Relaxed structures from a DFT study of AlH3 (R-3c)

They can include metastable forms and reference structures, such as a clean host or a free molecule. Learned potentials proposed many of the starting structures, and made any amorphous part.

A crystal (AlH3), relaxed in rev-vdW-DF2:
{"group": "R-3c", "cell": {"a": 4.436, "c": 11.835}, "sites": [["Al", "6b", 0, 0, 0], ["H", "18e", 0, 0.3669, 0.25]]}

A crystal (AlH3), relaxed in rev-vdW-DF2:
{"group": "Cmcm", "cell": {"a": 6.508, "b": 11.083, "c": 6.568}, "sites": [["Al", "4a", 0, 0, 0], ["Al", "8d", 0.25, 0.25, 0], ["H", "4c", 0, 0.046, 0.75], ["H", "8f", 0, 0.2852, 0.5586], ["H", "8g", 0.2043, 0.2881, 0.25], ["H", "16h", 0.1911, 0.1021, 0.0536]]}

A crystal (AlH3), relaxed in rev-vdW-DF2:
{"group": "Fd-3m", "origin": 2, "cell": {"a": 9.049}, "sites": [["Al", "16c", 0, 0, 0], ["H", "48f", 0.0697, 0.375, 0.375]]}
